Relaxed structures: In0.3125Al0.375Ga0.3125As/InAs on InP(110)

Each layer is strained to the substrate's lattice, and an alloy is one quasirandom cell.

A superlattice of the two layers (Al12As64Ga10In42), relaxed in r2SCAN:
128
Lattice="8.3226 0 0 0 11.77 0 0 0 33.8922" pbc="T T T"
Al 0 0.022 1.028
Ga 4.161 0.026 1.038
In 4.16 5.898 1.016
Al 8.32 5.911 1.042
As 6.245 10.435 1.023
As 1.976 4.439 1.077
As 6.344 4.434 1.137
As 2.077 10.428 1.076
As 8.318 7.541 2.908
As 0.005 1.492 3.017
As 4.157 1.519 3.013
Al 2.063 2.889 2.978
As 4.166 7.623 2.992
Al 2.068 8.945 3.039
Al 6.255 8.946 2.966
Al 6.26 2.891 3.058
As 2.083 4.349 4.917
As 6.252 10.425 4.926
Ga 4.166 0.034 5.021
Ga 8.318 0.03 5.02
In 4.166 5.919 4.993
In 8.32 5.918 4.995
As 6.242 4.295 5.078
As 2.067 10.381 5.07
As 4.252 1.421 7.084
As 8.229 1.393 7.079
In 2.065 2.899 7.085
Ga 6.258 2.894 7.11
As 4.062 7.489 7.074
Ga 2.067 8.937 7.104
In 6.26 8.919 7.078
As 0.101 7.406 7.155
Ga 4.165 0.031 9.121
Al 8.319 0.027 9.127
As 6.344 4.385 9.115
Al 0.004 5.926 9.126
As 2.078 10.4 9.114
As 1.978 4.443 9.21
In 4.164 5.909 9.151
As 6.245 10.449 9.203
As 8.311 7.528 11.019
As 0.012 1.493 11.116
As 4.152 1.525 11.094
Al 2.064 2.898 11.11
Al 6.262 2.898 11.108
Al 2.067 8.937 11.119
Al 6.254 8.936 11.12
As 4.17 7.611 11.153
Ga 4.165 0.029 13.091
Ga 8.32 0.026 13.119
As 6.243 4.304 13.135
As 2.084 4.358 13.051
In 8.321 5.913 13.103
As 6.248 10.425 13.071
In 4.167 5.913 13.152
As 2.074 10.377 13.157
As 4.257 1.431 15.121
As 8.227 1.439 15.135
In 2.083 2.889 15.202
Ga 6.241 2.886 15.151
As 0.099 7.449 15.217
Ga 2.08 8.901 15.178
In 6.242 8.899 15.21
As 4.062 7.453 15.256
As 6.241 4.29 17.189
In 0.001 0.006 17.337
In 4.16 0.002 17.329
In 4.166 5.879 17.345
In 8.318 5.879 17.323
As 2.078 10.211 17.253
As 2.081 4.338 17.375
As 6.243 10.25 17.433
As 0.004 1.41 19.546
As 4.158 1.406 19.542
In 6.241 2.953 19.475
In 2.079 8.808 19.491
In 2.081 2.947 19.584
As 4.166 7.263 19.564
As 8.318 7.258 19.553
In 6.244 8.804 19.598
As 6.242 4.325 21.723
As 2.08 10.214 21.715
As 2.081 4.343 21.79
In 4.165 5.873 21.775
In 8.319 5.873 21.775
As 6.243 10.23 21.783
In 0.003 11.765 21.751
In 4.158 11.765 21.752
In 6.242 2.93 23.948
In 2.079 8.827 23.948
As 0.001 1.39 23.969
As 4.16 1.388 23.974
In 2.08 2.928 23.985
As 4.163 7.289 23.97
As 8.321 7.283 23.981
In 6.244 8.826 23.986
As 2.081 4.338 26.187
As 6.241 4.33 26.17
In 4.163 5.875 26.167
In 8.321 5.876 26.192
As 2.079 10.221 26.171
As 6.243 10.229 26.189
In 0.001 11.766 26.185
In 4.16 11.764 26.195
As 0 1.401 28.396
As 4.161 1.39 28.417
In 2.083 2.935 28.393
In 6.239 2.937 28.394
As 4.162 7.28 28.369
As 8.322 7.274 28.411
In 2.079 8.82 28.387
In 6.243 8.819 28.389
In 0 0.002 30.609
In 4.159 0.001 30.647
As 2.08 4.331 30.604
As 6.242 4.324 30.621
In 4.162 5.877 30.571
In 8.321 5.879 30.632
As 2.075 10.224 30.602
As 6.246 10.231 30.587
As 4.161 7.332 32.735
In 2.061 2.935 32.816
In 2.058 8.855 32.839
In 6.263 8.853 32.807
As 0.001 1.348 32.863
As 4.159 1.389 32.89
In 6.26 2.935 32.852
As 8.32 7.244 32.879
